Relaxed point defects in Ag2HgSiTeS3 (Cm)

Each is one defect in a periodic cell, named by the atoms that it adds and removes. Nearby atoms may have rearranged, and its site needn't be the most stable one. Unless it was free, the lattice is the bulk crystal's, which may come from another functional.

One interstitial H atom (Ag12HHg6S18Si6Te6, charge +1), loosely relaxed in r2SCAN+rVV10:
49
Lattice="8.1116 -3.9448 -5.8036 -8.35 3.9448 -5.8947 8.2308 7.8897 0.0456" pbc="T T T"
S 1.948 2.273 -10.302
S 6.085 6.229 -10.221
Hg 1.42 0.047 -9.07
Si 1.741 3.974 -9.013
Si 5.852 7.908 -8.917
Hg 5.789 4.028 -8.843
S 4.058 0.072 -7.9
S 8.209 3.875 -7.78
S 0.005 4.02 -7.79
S 4.069 7.896 -7.765
H 4.024 -1.299 -7.691
Te -4.73 3.879 -7.28
Te 3.572 3.866 -7.263
Te 7.615 0.138 -7.226
Te 11.805 4.142 -7.236
Te -0.639 7.905 -7.227
Te 7.663 7.933 -7.164
Ag -4.03 6.248 -5.957
Ag 0.169 2.435 -5.859
Ag 8.13 5.489 -5.92
Ag 4.173 6.258 -5.873
Ag 0.094 10.271 -5.883
Ag 8.293 -2.168 -5.816
Ag 4.147 1.482 -5.803
Ag 12.487 1.81 -5.825
Ag 0.168 5.556 -5.785
Ag 4.277 9.421 -5.783
Ag 8.324 2.447 -5.659
Ag 4.012 -1.963 -5.081
S -2.071 5.706 -4.486
S 2.062 9.638 -4.456
S 10.343 1.741 -4.379
S 2.066 1.751 -4.363
S -2.002 2.236 -4.45
S 6.105 2.265 -4.383
S 6.115 5.671 -4.379
S 2.113 6.198 -4.364
S 6.26 -2.179 -4.276
S 9.976 6.196 -4.317
Si -2.19 3.98 -3.273
Si 1.836 7.934 -3.172
Si 1.778 0.041 -3.116
Si 5.902 3.97 -3.104
Hg 5.905 0.126 -2.853
Hg 9.962 3.861 -2.857
Hg 1.782 3.951 -2.895
Hg 5.957 7.824 -2.942
S 0.062 0.119 -1.87
S 4.181 4.04 -1.857

One interstitial H atom (Ag12HHg6S18Si6Te6, charge -1), loosely relaxed in r2SCAN+rVV10:
49
Lattice="8.1116 -3.9448 -5.8036 -8.35 3.9448 -5.8947 8.2308 7.8897 0.0456" pbc="T T T"
S 1.935 2.21 -10.285
S 6.109 6.134 -10.206
Si 1.679 3.927 -9.047
Si 5.842 7.865 -9.008
Hg 1.663 -0.035 -8.803
Hg 5.769 3.957 -8.557
S -0.103 3.905 -7.896
S 4.103 -0.022 -7.771
S 4.081 7.877 -7.814
S 8.125 3.95 -7.595
Te -4.75 3.934 -7.273
Te 11.498 3.911 -7.333
Te -0.594 7.873 -7.306
Te 7.644 -0.037 -7.236
Te 3.417 3.96 -7.216
Te 7.64 7.917 -7.219
Ag 4.276 -1.848 -5.98
Ag 4.176 1.586 -5.86
Ag 12.556 1.83 -5.877
Ag 0.144 5.425 -5.928
Ag 0.175 10.334 -5.931
Ag 8.341 -2.418 -5.838
Ag 0.091 2.406 -5.847
Ag -3.976 6.28 -5.847
Ag 4.251 6.349 -5.824
Ag 4.246 9.423 -5.835
Ag 8.341 2.264 -5.734
Ag 8.349 5.601 -5.712
S 2.055 6.104 -4.459
H -0.075 7.889 -4.495
S 6.186 -2.249 -4.41
S 2.049 1.726 -4.413
S 10.353 1.688 -4.391
S -2.059 2.244 -4.443
S 6.125 2.211 -4.412
S -2.026 5.706 -4.4
S 6.159 5.653 -4.379
S 10.363 6.195 -4.379
S 2.071 9.663 -4.45
Si 1.135 7.885 -3.645
Si 1.807 0.006 -3.176
Si 5.922 3.931 -3.152
Si -2.284 3.966 -3.209
Hg 5.784 -0.031 -3.015
Hg 9.967 3.941 -3.017
Hg 1.803 3.991 -2.937
Hg 5.701 7.927 -2.85
S 0.016 0.003 -2.048
S 4.218 3.947 -1.882

One interstitial H atom (Ag12HHg6S18Si6Te6, atomic moments summing to 0.7 μB), loosely relaxed in r2SCAN+rVV10:
49
Lattice="8.1116 -3.9448 -5.8036 -8.35 3.9448 -5.8947 8.2308 7.8897 0.0456" pbc="T T T"
S 1.939 2.243 -10.298
S 6.022 6.161 -10.162
Si 1.649 3.952 -9.047
Si 5.783 7.894 -8.933
Hg 1.605 0.107 -8.801
Hg 5.672 3.951 -8.692
S -0.171 3.947 -7.99
S 4.022 -0.003 -7.716
S 8.149 3.987 -7.744
S 4.044 7.871 -7.724
Te -4.702 3.926 -7.29
Te 7.607 0.003 -7.197
Te 3.401 3.942 -7.186
Te 11.711 3.946 -7.152
Te -0.636 7.823 -7.217
Te 7.625 7.937 -7.163
Ag -0.025 2.456 -5.86
Ag -0.026 5.431 -5.86
Ag -4.006 6.329 -5.925
Ag 8.32 -2.37 -5.809
Ag 4.153 -1.597 -5.775
Ag 12.492 1.532 -5.805
Ag 4.152 1.572 -5.765
Ag 8.373 2.376 -5.827
Ag 8.305 5.538 -5.782
Ag 4.222 6.291 -5.758
Ag 4.145 9.478 -5.793
Ag 0.049 10.193 -5.797
H 0.449 3.946 -4.994
S 6.146 -2.278 -4.402
S 1.997 1.589 -4.393
S 10.312 1.719 -4.392
S -2.148 2.221 -4.368
S 6.158 2.289 -4.445
S -2.144 5.685 -4.362
S 2.018 6.32 -4.431
S 6.174 5.679 -4.329
S 10.249 6.074 -4.298
S 2.024 9.715 -4.35
Si 1.797 -0.082 -3.116
Hg 5.732 0.027 -3.142
Si -2.35 3.95 -3.123
Si 5.894 3.944 -3.119
Hg 1.633 3.983 -3.104
Si 1.8 7.977 -3.134
Hg 9.957 3.862 -2.888
Hg 5.853 7.904 -2.864
S 4.103 3.944 -1.991
S 8.284 7.827 -1.854

One interstitial Na atom (Ag12Hg6NaS18Si6Te6, charge +1), loosely relaxed in r2SCAN+rVV10:
49
Lattice="8.1116 -3.9448 -5.8036 -8.35 3.9448 -5.8947 8.2308 7.8897 0.0456" pbc="T T T"
S 5.999 6.411 -10.437
S 1.891 2.192 -10.226
Si 1.572 3.876 -8.965
Si 5.844 8.053 -9.026
Hg 5.057 4.855 -8.89
Hg 1.691 -0.036 -8.746
S -0.158 3.936 -7.764
S 8.184 3.974 -7.817
S 4.09 7.888 -7.821
S 4.146 0.03 -7.731
Na 6.052 2.403 -7.445
Te 7.72 -0.175 -7.257
Te 7.619 7.818 -7.25
Te 11.787 3.863 -7.19
Te -4.755 3.992 -7.247
Te -0.638 7.782 -7.244
Te 3.351 3.795 -7.129
Ag 8.685 2.303 -5.972
Ag 4.214 -1.674 -5.904
Ag 12.204 1.404 -5.926
Ag 0.048 2.285 -5.895
Ag 4.28 6.247 -5.904
Ag 4.189 9.509 -5.911
Ag 8.343 -2.534 -5.767
Ag 8.421 5.429 -5.798
Ag 0.203 10.074 -5.825
Ag 0.059 5.439 -5.725
Ag -3.973 6.332 -5.707
Ag 4.159 1.263 -5.424
S -2.09 2.078 -4.451
S 6.298 2.234 -4.506
S 2.102 6.226 -4.471
S 6.194 -2.072 -4.395
S 1.945 1.705 -4.368
S 6.217 5.625 -4.44
S 10.323 6.179 -4.365
S 2.136 9.618 -4.361
S -2.047 5.591 -4.322
S 10.322 1.697 -4.216
Si -2.263 3.799 -3.225
Si 5.98 3.909 -3.191
Si 1.786 -0.024 -3.12
Si 1.852 7.891 -3.139
Hg 1.796 4.101 -3.027
Hg 5.889 7.79 -2.958
Hg 5.79 0.113 -2.938
Hg 9.943 4.091 -2.852
S 4.219 3.738 -2.016
S 8.286 7.74 -1.863

One interstitial Na atom (Ag12Hg6NaS18Si6Te6, charge -1), loosely relaxed in r2SCAN+rVV10:
49
Lattice="8.1116 -3.9448 -5.8036 -8.35 3.9448 -5.8947 8.2308 7.8897 0.0456" pbc="T T T"
S 5.971 6.9 -10.692
S 1.775 2.206 -10.056
Hg 4.983 4.495 -9.928
Si 5.849 8.213 -9.102
Si 1.601 3.914 -8.78
Hg 1.705 0.025 -8.584
Na 5.973 2.491 -7.982
S 4.097 7.959 -7.876
S 8.199 3.996 -7.829
S 4.193 -0.027 -7.726
S -0.117 4 -7.542
Te 7.784 -0.15 -7.378
Te 7.534 7.723 -7.262
Te -4.773 4.051 -7.16
Te -0.768 7.824 -7.164
Te 3.47 3.97 -7.094
Te 11.774 3.892 -7.049
Ag 11.578 1.276 -6.185
Ag 8.474 2.28 -5.983
Ag 4.406 6.376 -5.958
Ag -0.101 2.139 -5.89
Ag 4.195 9.505 -5.91
Ag 4.245 -1.562 -5.764
Ag 8.239 -2.394 -5.726
Ag 4.124 1.568 -5.659
Ag 8.468 5.345 -5.737
Ag -4.207 6.413 -5.676
Ag 0.165 5.569 -5.561
Ag 0.113 10.01 -5.556
S -2.129 5.165 -4.604
S 1.912 1.538 -4.46
S 6.26 2.228 -4.484
S 2.22 6.369 -4.468
S 6.252 5.647 -4.409
S -2.13 1.776 -4.329
S 10.33 6.086 -4.269
S 2.171 9.7 -4.286
S 6.2 -1.749 -4.237
S 10.097 1.701 -4.154
Hg 1.711 4.013 -3.419
Si -2.255 3.588 -3.258
Si 5.92 3.917 -3.22
Si 1.803 -0.078 -3.085
Si 1.912 7.966 -3.077
Hg 5.862 0.308 -2.707
Hg 9.899 3.986 -2.706
Hg 5.959 7.598 -2.677
S 4.075 3.691 -2.249
S 8.371 7.704 -1.735

One interstitial Na atom (Ag12Hg6NaS18Si6Te6, atomic moments summing to 0.6 μB), loosely relaxed in r2SCAN+rVV10:
49
Lattice="8.1116 -3.9448 -5.8036 -8.35 3.9448 -5.8947 8.2308 7.8897 0.0456" pbc="T T T"
S 5.948 6.673 -10.599
S 1.869 2.191 -10.123
Hg 4.92 4.528 -9.62
Si 5.852 8.094 -9.056
Si 1.593 3.887 -8.851
Hg 1.7 -0.023 -8.666
S 8.225 3.995 -7.834
S 4.116 7.908 -7.815
S 4.174 -0.014 -7.718
Na 6.047 2.463 -7.705
S -0.135 3.947 -7.647
Te 7.76 -0.158 -7.291
Te -4.717 4.046 -7.184
Te 7.588 7.746 -7.243
Te -0.691 7.787 -7.189
Te 3.466 3.937 -7.149
Te 11.804 3.887 -7.097
Ag 11.711 1.305 -6.126
Ag 8.585 2.306 -5.974
Ag -0.046 2.185 -5.882
Ag 4.411 6.308 -5.905
Ag 4.227 9.526 -5.909
Ag 4.256 -1.605 -5.796
Ag 8.508 5.378 -5.765
Ag 8.318 -2.443 -5.721
Ag 0.188 5.473 -5.658
Ag -4.028 6.411 -5.666
Ag 4.105 1.503 -5.603
Ag 0.14 10.029 -5.643
S 6.279 2.239 -4.52
S -2.036 5.356 -4.459
S 2.211 6.287 -4.458
S 1.924 1.626 -4.396
S -2.094 1.904 -4.355
S 6.294 5.638 -4.406
S 6.226 -1.927 -4.292
S 10.356 6.135 -4.277
S 2.182 9.652 -4.335
S 10.181 1.711 -4.162
Si -2.247 3.676 -3.219
Si 5.984 3.909 -3.205
Hg 1.738 4.053 -3.23
Si 1.828 -0.043 -3.07
Si 1.922 7.93 -3.106
Hg 5.831 0.22 -2.875
Hg 5.978 7.664 -2.763
Hg 9.967 4.062 -2.699
S 4.171 3.681 -2.148
S 8.371 7.72 -1.754

One interstitial P atom (Ag12Hg6PS18Si6Te6, charge -1), loosely relaxed in r2SCAN+rVV10:
49
Lattice="8.1116 -3.9448 -5.8036 -8.35 3.9448 -5.8947 8.2308 7.8897 0.0456" pbc="T T T"
S 1.956 2.278 -10.211
S 6.01 6.065 -10.166
Si 1.713 4.007 -9.037
Si 5.821 7.816 -8.985
Hg 5.751 3.857 -8.702
Hg 1.66 0.132 -8.519
S -0.05 3.978 -7.853
S 8.198 3.941 -7.759
S 4.134 -0.078 -7.742
S 4.137 7.932 -7.748
Te -4.725 3.664 -7.303
Te -0.508 7.894 -7.276
Te 3.491 4.031 -7.22
Te 11.705 3.956 -7.245
Te 7.637 -0.039 -7.109
Te 7.546 7.931 -7.094
Ag 4.361 1.646 -5.951
Ag 0.33 2.441 -5.884
Ag -4.069 5.954 -5.895
Ag 4.269 -1.642 -5.758
Ag 12.47 1.648 -5.842
Ag 8.385 2.373 -5.835
Ag 0.108 5.492 -5.824
Ag 8.292 5.525 -5.811
Ag 8.393 -2.485 -5.75
Ag 4.023 6.378 -5.672
Ag 4.356 9.248 -5.272
P 1.991 8.753 -5.084
S 1.459 10.758 -4.859
S 2.236 1.655 -4.452
S -1.856 2.347 -4.456
S 6.226 -2.341 -4.415
S 10.318 1.773 -4.382
S 6.229 2.151 -4.384
S 6.108 5.516 -4.427
S -2.071 5.691 -4.395
S 10.283 6.106 -4.432
S 1.99 5.723 -4.207
Si 1.86 -0.067 -3.24
Si -2.22 3.967 -3.154
Si 1.786 7.596 -3.217
Si 5.976 3.837 -3.103
Hg 5.752 7.737 -3.097
Hg 5.802 -0.067 -2.975
Hg 10.137 3.935 -2.86
Hg 1.835 3.554 -2.701
S 0.012 0.285 -2.285
S 4.29 3.802 -1.808
Ag 7.682 6.559 -0.483

One interstitial P atom (Ag12Hg6PS18Si6Te6, charge +1), loosely relaxed in r2SCAN+rVV10:
49
Lattice="8.1116 -3.9448 -5.8036 -8.35 3.9448 -5.8947 8.2308 7.8897 0.0456" pbc="T T T"
S 1.705 2.221 -10.271
S 6.126 6.24 -10.277
Si 5.446 0.015 -9
Si 1.548 3.93 -9.013
Si 5.842 7.947 -9.025
Hg 5.676 4.125 -8.8
Hg 1.867 7.611 -8.834
Hg -2.311 3.859 -8.689
Hg 1.665 0.254 -8.57
S 8.12 3.887 -7.883
S 4.162 7.762 -7.75
Te 7.575 -0.027 -7.577
S -0.033 3.958 -7.623
S 3.982 0.118 -7.503
Te -4.753 3.885 -7.493
Te 11.652 3.893 -7.284
Te 3.424 4.019 -7.299
Te -0.317 7.82 -7.246
Te 7.565 7.982 -7.175
Ag 8.23 2.293 -5.955
Ag 8.297 5.536 -6.02
Ag -4.41 6.145 -5.971
Ag 0.105 10.276 -6.015
Ag 8.153 -2.361 -5.883
Ag 3.717 9.436 -5.947
Ag 4.016 -1.742 -5.817
Ag 4.228 1.946 -5.66
Ag 4.339 6.171 -5.718
Ag 12.413 1.735 -5.598
Ag -0.274 2.092 -5.352
Ag -0.177 5.796 -5.373
S 1.965 1.214 -4.818
S 2.052 6.696 -4.754
S 10.155 1.611 -4.493
S 6.069 -2.177 -4.443
S -2.581 2.225 -4.433
S 6.304 5.623 -4.362
S -2.489 5.704 -4.416
S 10.152 5.826 -4.358
S 6.257 2.161 -4.336
S 1.896 9.994 -4.274
P 0.544 3.931 -3.997
Si 1.768 -0.244 -3.325
Si 1.758 8.141 -3.259
Si 6.26 3.904 -3.118
Hg 2.75 3.976 -3.11
Hg 5.844 7.807 -2.907
S 0.058 0.052 -2.077
S 4.653 3.998 -1.703

One interstitial P atom (Ag12Hg6PS18Si6Te6, charge -2, atomic moments summing to 0.7 μB), loosely relaxed in r2SCAN+rVV10:
49
Lattice="8.1116 -3.9448 -5.8036 -8.35 3.9448 -5.8947 8.2308 7.8897 0.0456" pbc="T T T"
S 1.905 2.284 -10.197
S 5.988 6.091 -10.194
Si 1.699 3.997 -8.994
Si 5.836 7.82 -8.979
Hg 5.744 4.003 -8.602
Hg 1.648 0.179 -8.458
S 4.169 -0.052 -7.814
S -0.036 3.953 -7.774
S 4.134 7.931 -7.767
S 8.169 3.961 -7.702
Te -0.472 7.848 -7.317
Te 7.639 -0.056 -7.169
Te -4.764 3.682 -7.217
Te 3.466 4.044 -7.156
Te 11.654 3.926 -7.132
Te 7.525 7.92 -7.041
Ag 4.419 1.642 -5.989
Ag 8.398 -2.553 -5.85
Ag 4.357 -1.636 -5.851
Ag 12.458 1.572 -5.868
Ag 8.351 2.319 -5.821
Ag 0.426 2.408 -5.817
Ag 0.113 5.51 -5.766
Ag -4.086 5.98 -5.84
Ag 8.381 5.532 -5.727
Ag 4.04 6.448 -5.627
Ag 4.328 9.302 -5.297
P 1.962 8.814 -5.023
S 1.325 10.784 -4.783
S -1.875 2.614 -4.668
S 6.127 5.214 -4.572
S 6.27 -2.333 -4.401
S 2.318 1.663 -4.405
S 10.315 1.738 -4.367
S -2.07 5.899 -4.363
S 10.384 6.164 -4.421
S 6.248 1.902 -4.317
S 2.004 5.782 -4.166
Hg 5.53 7.687 -3.398
Si 1.85 -0.04 -3.192
Si 6.024 3.674 -3.157
Si -2.193 4.094 -3.249
Si 1.775 7.648 -3.147
Hg 5.794 -0.224 -2.851
Hg 10.146 3.964 -2.941
Hg 1.885 3.597 -2.686
S -0.068 0.25 -2.395
S 4.343 3.741 -1.834
Ag 7.633 6.523 -0.575

One interstitial P atom (Ag12Hg6PS18Si6Te6, atomic moments summing to 0.6 μB), loosely relaxed in r2SCAN+rVV10:
49
Lattice="8.1116 -3.9448 -5.8036 -8.35 3.9448 -5.8947 8.2308 7.8897 0.0456" pbc="T T T"
S 1.953 2.271 -10.208
S 6.022 6.064 -10.178
Si 1.72 4.005 -9.024
Si 5.826 7.809 -8.984
Hg 5.762 3.82 -8.746
Hg 1.637 0.338 -8.372
S 8.205 3.935 -7.78
S -0.034 3.961 -7.822
S 4.082 7.796 -7.807
S 4.098 -0.079 -7.707
Te -4.677 3.716 -7.335
Te 11.755 3.957 -7.259
Te -0.53 7.863 -7.254
Te 7.606 -0.03 -7.151
Te 3.527 3.953 -7.242
Te 7.496 7.907 -7.053
Ag -0.514 10.446 -6.257
Ag 4.353 1.593 -5.864
Ag -4.075 6.027 -5.9
Ag 8.375 -2.41 -5.758
Ag 12.455 1.658 -5.832
Ag 0.228 2.428 -5.832
Ag 8.376 2.378 -5.834
Ag 0.09 5.49 -5.811
Ag 8.295 5.494 -5.807
Ag 4.274 -1.639 -5.731
Ag 4.067 6.269 -5.736
Ag 4.421 9.26 -5.736
P 2.063 8.838 -5.034
S 1.563 10.78 -4.731
S 2.181 1.641 -4.469
S 6.229 -2.334 -4.392
S 10.314 1.763 -4.38
S 6.236 2.198 -4.371
S -1.964 2.265 -4.432
S 6.126 5.549 -4.404
S -2.087 5.637 -4.417
S 10.285 6.099 -4.426
S 2.011 5.772 -4.25
Si 1.864 -0.072 -3.229
Si -2.286 3.934 -3.156
Si 1.816 7.601 -3.185
Si 5.94 3.873 -3.082
Hg 5.813 7.773 -3.085
Hg 5.887 -0.033 -2.989
Hg 10.027 3.94 -2.922
Hg 1.775 3.574 -2.775
S 0.053 0.232 -2.196
S 4.231 3.844 -1.829

One interstitial P atom (Ag12Hg6PS18Si6Te6, charge -3), loosely relaxed in r2SCAN+rVV10:
49
Lattice="8.1116 -3.9448 -5.8036 -8.35 3.9448 -5.8947 8.2308 7.8897 0.0456" pbc="T T T"
Hg 1.181 -0.244 -10.365
S 2.002 2.793 -10.409
S 5.899 5.947 -9.717
Si 1.833 4.286 -9.02
S 3.282 0.023 -8.774
Si 5.825 7.795 -8.696
Hg 1.94 8.244 -8.472
Hg 5.882 3.03 -8.242
S -0.001 4.168 -7.895
S 8.287 3.86 -7.678
Te -0.242 0.044 -7.484
Te 11.881 4.096 -7.253
Te -4.859 4.249 -7.265
S 4.212 7.902 -7.299
P 5.882 0.447 -7.207
Te 3.483 3.818 -7.163
Te -0.441 8.092 -7.137
Ag 3.976 -1.106 -6.366
Te 8.18 -0.058 -6.412
Ag 0.136 2.384 -6.099
Ag 0.242 5.629 -5.871
Ag 8.399 5.693 -5.871
Ag -0.828 10.507 -5.943
Ag -4.151 2.019 -5.819
Ag -3.931 6.757 -5.776
Ag 12.677 1.865 -5.746
Ag 4.142 6.008 -5.676
Ag 7.703 -2.546 -5.501
Ag 4.372 1.508 -5.457
Ag 8.605 2.637 -5.546
S -2.08 5.582 -4.7
S 1.937 8.907 -4.731
S -1.994 2.299 -4.57
S 2.062 1.732 -4.507
S 6.288 5.672 -4.421
S 10.41 6.234 -4.41
S 5.639 -2.389 -4.177
S 6.391 2.335 -4.182
S 2.047 5.733 -4.169
S 10.548 2.2 -4.102
Si -2.832 3.954 -3.499
Hg 5.772 7.952 -3.314
Si 1.745 0.028 -3.233
Si 1.885 7.608 -3.146
Si 6.105 4.064 -3.023
Hg 5.813 -0.113 -2.815
Hg 1.628 3.588 -2.806
S -0.066 0.18 -2.245
S 4.313 4.183 -1.937

One interstitial O atom (Ag12Hg6OS18Si6Te6, charge -2), loosely relaxed in r2SCAN+rVV10:
49
Lattice="8.1116 -3.9448 -5.8036 -8.35 3.9448 -5.8947 8.2308 7.8897 0.0456" pbc="T T T"
S 1.931 2.183 -10.209
S 6.046 6.365 -10.241
Si 1.732 3.924 -9.002
Si 5.796 8.023 -9.007
Hg 1.625 -0.148 -8.757
Hg 5.909 3.913 -8.831
S -0.005 3.956 -7.792
S 4.034 7.98 -7.816
S 4.06 -0.117 -7.738
S 8.215 3.958 -7.472
Te -0.669 7.883 -7.351
Te 7.592 -0.076 -7.267
Te 11.561 3.88 -7.259
Te 3.646 3.989 -7.346
Te -4.74 3.967 -7.216
Te 7.598 7.992 -7.215
Ag 4.327 -1.92 -5.901
Ag 4.144 1.625 -5.941
Ag 12.527 1.721 -5.855
Ag -4.071 6.406 -5.853
Ag 4.167 6.385 -5.865
Ag 8.352 -2.389 -5.803
Ag 0.082 2.412 -5.766
Ag 0.094 5.452 -5.791
Ag 4.214 9.448 -5.78
Ag 0.127 10.346 -5.84
Ag 8.336 2.164 -5.732
Ag 8.325 5.731 -5.71
S 6.101 2.197 -4.463
S -2.181 5.433 -4.514
O -0.457 7.849 -4.517
S 2.084 1.735 -4.398
S 10.345 1.671 -4.369
S -2.062 2.029 -4.366
S 6.108 5.668 -4.446
S 2.061 6.176 -4.394
S 10.362 6.215 -4.384
S 2.034 9.589 -4.395
S 6.229 -2.049 -4.324
Si 0.903 7.875 -3.689
Si 1.861 0.009 -3.162
Si -2.366 3.795 -3.231
Si 5.918 3.94 -3.228
Hg 1.755 4.038 -2.966
Hg 9.929 3.959 -3.012
Hg 5.856 0.112 -2.899
Hg 5.8 7.753 -2.672
S 0.101 -0.011 -1.993
S 4.199 3.948 -1.962

One interstitial O atom (Ag12Hg6OS18Si6Te6), loosely relaxed in r2SCAN+rVV10:
49
Lattice="8.1116 -3.9448 -5.8036 -8.35 3.9448 -5.8947 8.2308 7.8897 0.0456" pbc="T T T"
S 6.145 6.107 -10.299
S 2.051 2.056 -10.133
Si 5.836 7.833 -9.095
Si 1.683 3.837 -9.039
Hg 5.691 3.839 -8.865
Hg 1.655 -0.164 -8.69
S 4.036 7.681 -7.983
S 4.102 0.019 -7.758
S -0.065 3.849 -7.84
S 8.134 4.029 -7.791
Te -4.743 3.945 -7.382
Te -0.42 7.85 -7.353
Te 3.493 4.037 -7.285
Te 7.569 7.97 -7.257
Te 11.706 3.901 -7.209
Te 8.078 0.134 -6.818
Ag 3.829 9.319 -6.148
Ag 0.112 10.273 -6.004
Ag 4.253 -1.629 -5.894
Ag 4.122 1.715 -5.869
Ag 0.076 5.464 -5.918
Ag 8.27 5.672 -5.858
Ag -3.978 6.17 -5.826
Ag 8.462 -2.42 -5.74
Ag 12.441 1.642 -5.653
Ag -0.053 2.389 -5.723
Ag 8.225 2.739 -5.662
Ag 4.172 6.346 -5.742
S -2.443 2.163 -4.752
S 6.189 -2.28 -4.487
S 10.166 1.52 -4.537
S 10.264 6.341 -4.49
S 1.991 1.892 -4.395
S 6.099 2.239 -4.379
S -2 5.566 -4.406
S 6.17 5.683 -4.358
S 1.989 6.144 -4.409
S 1.988 9.588 -4.426
Si -2.392 3.756 -3.317
Si 1.768 0.125 -3.216
Hg 10.036 4.035 -3.202
Si 1.776 7.874 -3.171
Si 6.021 3.956 -3.114
Hg 5.88 -0.08 -3.017
Hg 5.818 8.037 -3.044
Hg 2.038 4.04 -2.771
O -1.098 3.269 -2.486
S 0.025 0.125 -2.002
S 4.392 3.943 -1.77

One interstitial O atom (Ag12Hg6OS18Si6Te6, charge +2), loosely relaxed in r2SCAN+rVV10:
49
Lattice="8.1116 -3.9448 -5.8036 -8.35 3.9448 -5.8947 8.2308 7.8897 0.0456" pbc="T T T"
S 1.949 2.185 -10.275
S 5.965 6.152 -10.228
Hg 1.207 0.047 -9.044
Si 1.728 3.893 -9.008
Hg 5.87 3.862 -8.857
Si 5.67 7.826 -8.933
O 4.289 0.037 -8.741
S 3.888 7.808 -7.773
S 0.044 3.897 -7.719
S 8.25 4.008 -7.669
S 3.457 0.028 -7.358
Te 3.634 3.868 -7.251
Te 7.371 0.003 -7.183
Te -4.708 3.94 -7.204
Te 11.877 4.007 -7.155
Te 7.459 7.791 -7.16
Te -0.663 8.011 -7.247
Ag 0.232 5.7 -5.994
Ag 0.244 2.183 -5.928
Ag -3.996 6.341 -5.929
Ag 4.193 9.407 -5.889
Ag 8.244 -2.333 -5.751
Ag 4.309 -1.544 -5.787
Ag 4.317 1.568 -5.752
Ag 12.378 1.564 -5.787
Ag 8.215 2.355 -5.781
Ag 4.1 6.299 -5.813
Ag 8.322 5.495 -5.653
Ag 0.089 10.307 -5.694
S -1.998 2.205 -4.587
S -1.956 5.687 -4.588
S 10.227 1.66 -4.38
S 6.081 5.668 -4.389
S 2.114 9.638 -4.357
S 6.12 -2.254 -4.279
S 2.073 1.761 -4.311
S 6.151 2.239 -4.263
S 2.034 6.168 -4.304
S 10.296 6.206 -4.319
Si -2.233 3.948 -3.413
Si 1.827 0.013 -3.095
Si 5.842 4 -3.081
Si 1.859 7.929 -3.106
Hg 9.833 3.891 -3.012
Hg 5.969 7.952 -3.004
Hg 1.544 3.942 -2.922
Hg 5.923 -0.01 -2.807
S 0.091 -0.008 -1.867
S 4.06 3.989 -1.913

One interstitial O atom (Ag12Hg6OS18Si6Te6, charge -1, atomic moments summing to 0.7 μB), loosely relaxed in r2SCAN+rVV10:
49
Lattice="8.1116 -3.9448 -5.8036 -8.35 3.9448 -5.8947 8.2308 7.8897 0.0456" pbc="T T T"
S 6.145 6.151 -10.283
S 2.061 1.804 -10.071
Si 1.691 3.643 -9.081
Si 5.784 7.839 -9.029
Hg 5.725 3.832 -8.937
Hg 1.634 -0.286 -8.507
S 3.903 7.75 -8.074
S -0.038 3.797 -7.853
S 8.125 4.018 -7.814
S 4.12 0.016 -7.702
Te -4.749 3.979 -7.434
Te 3.514 4.045 -7.366
Te -0.345 7.858 -7.38
Te 11.698 3.945 -7.165
Te 7.507 7.882 -7.157
Te 8.179 0.102 -6.694
Ag 3.807 9.342 -6.174
Ag 0.109 5.465 -5.958
Ag 0.118 10.272 -6.044
Ag 4.202 6.409 -5.864
Ag 8.518 -2.521 -5.758
Ag 4.364 -1.607 -5.813
Ag 4.119 1.776 -5.842
Ag -3.975 6.128 -5.781
Ag -0.091 2.365 -5.722
Ag 8.181 2.745 -5.65
Ag 8.243 5.579 -5.722
Ag 12.428 1.709 -5.598
S 10.118 1.144 -4.722
S -2.455 2.179 -4.694
S 10.282 6.675 -4.671
S 6.265 -2.294 -4.429
S 1.975 2.119 -4.366
S -1.963 5.536 -4.416
S 2.039 6.174 -4.419
S 1.985 9.595 -4.392
S 6.09 2.259 -4.315
S 6.1 5.664 -4.313
Hg 9.84 4.037 -3.696
Si 1.777 0.291 -3.284
Si -2.36 3.761 -3.254
Si 1.781 7.876 -3.159
Hg 5.902 -0.071 -3.008
Si 6.017 3.961 -3.021
Hg 5.774 8.022 -3.029
Hg 2.053 4.176 -2.737
O -1.065 3.312 -2.425
S 0.028 0.134 -2.076
S 4.396 3.949 -1.684

One interstitial O atom (Ag12Hg6OS18Si6Te6, charge +1, atomic moments summing to 0.7 μB), loosely relaxed in r2SCAN+rVV10:
49
Lattice="8.1116 -3.9448 -5.8036 -8.35 3.9448 -5.8947 8.2308 7.8897 0.0456" pbc="T T T"
S 6.134 6.11 -10.307
S 2.02 2.092 -10.171
Si 5.851 7.835 -9.095
Si 1.673 3.866 -9.042
Hg 5.669 3.862 -8.903
Hg 1.698 -0.179 -8.724
S 4.07 7.697 -7.953
S 4.112 0.042 -7.757
S -0.071 3.835 -7.832
S 8.126 3.968 -7.784
Te -4.73 3.939 -7.362
Te -0.408 7.841 -7.351
Te 3.488 4.025 -7.289
Te 7.612 7.951 -7.264
Te 11.714 3.924 -7.198
Te 8.168 0.081 -6.785
Ag 3.856 9.333 -6.112
Ag 0.075 10.264 -6.026
Ag 4.21 -1.593 -5.874
Ag 0.061 5.451 -5.928
Ag 8.222 5.622 -5.881
Ag 4.096 1.71 -5.846
Ag -3.983 6.181 -5.817
Ag 4.161 6.331 -5.758
Ag 8.442 -2.479 -5.727
Ag 12.422 1.657 -5.68
Ag -0.062 2.383 -5.731
Ag 8.168 2.683 -5.706
S -2.41 2.176 -4.71
S 6.168 -2.275 -4.492
S 10.159 1.561 -4.523
S 10.227 6.339 -4.492
S 1.977 1.888 -4.387
S 6.089 2.237 -4.377
S -1.998 5.583 -4.416
S 6.164 5.694 -4.359
S 1.987 6.126 -4.411
S 1.963 9.561 -4.441
Si -2.372 3.791 -3.303
Si 1.782 0.118 -3.204
Hg 10.069 4.061 -3.173
Si 1.792 7.856 -3.165
Si 6.03 3.962 -3.118
Hg 5.882 -0.075 -3.009
Hg 5.799 8.03 -3.047
Hg 2.086 4.047 -2.838
O -1.059 3.361 -2.46
S 0.021 0.132 -1.988
S 4.409 3.934 -1.767
